Relaxed crystal structures

Ni3FeS4 (C2/m), relaxed in r2SCAN:
{"group": "C2/m", "cell": {"a": 12.533, "b": 3.46, "c": 6.041, "beta": 118.66}, "sites": [["Fe", "2a", 0, 0, 0], ["Ni", "2d", 0, 0.5, 0.5], ["Ni", "4i", 0.2497, 0, 0.2497], ["S", "4i", 0.3714, 0, 0.0406], ["S", "4i", 0.8733, 0, 0.5362]]}

NiMn2S4 (Fd-3m), relaxed in r2SCAN:
{"group": "Fd-3m", "origin": 2, "cell": {"a": 9.809}, "sites": [["Ni", "8a", 0.125, 0.125, 0.125], ["Mn", "16d", 0.5, 0.5, 0.5], ["S", "32e", 0.2543, 0.2543, 0.2543]]}

NiMn2S4 (Imma), relaxed in r2SCAN:
{"group": "Imma", "cell": {"a": 7.078, "b": 6.975, "c": 9.97}, "sites": [["Ni", "4a", 0, 0, 0], ["Mn", "4e", 0, 0.25, 0.6117], ["Mn", "4c", 0.25, 0.25, 0.25], ["S", "8h", 0, 0.0171, 0.2423], ["S", "8i", 0.2244, 0.25, 0.0129]]}
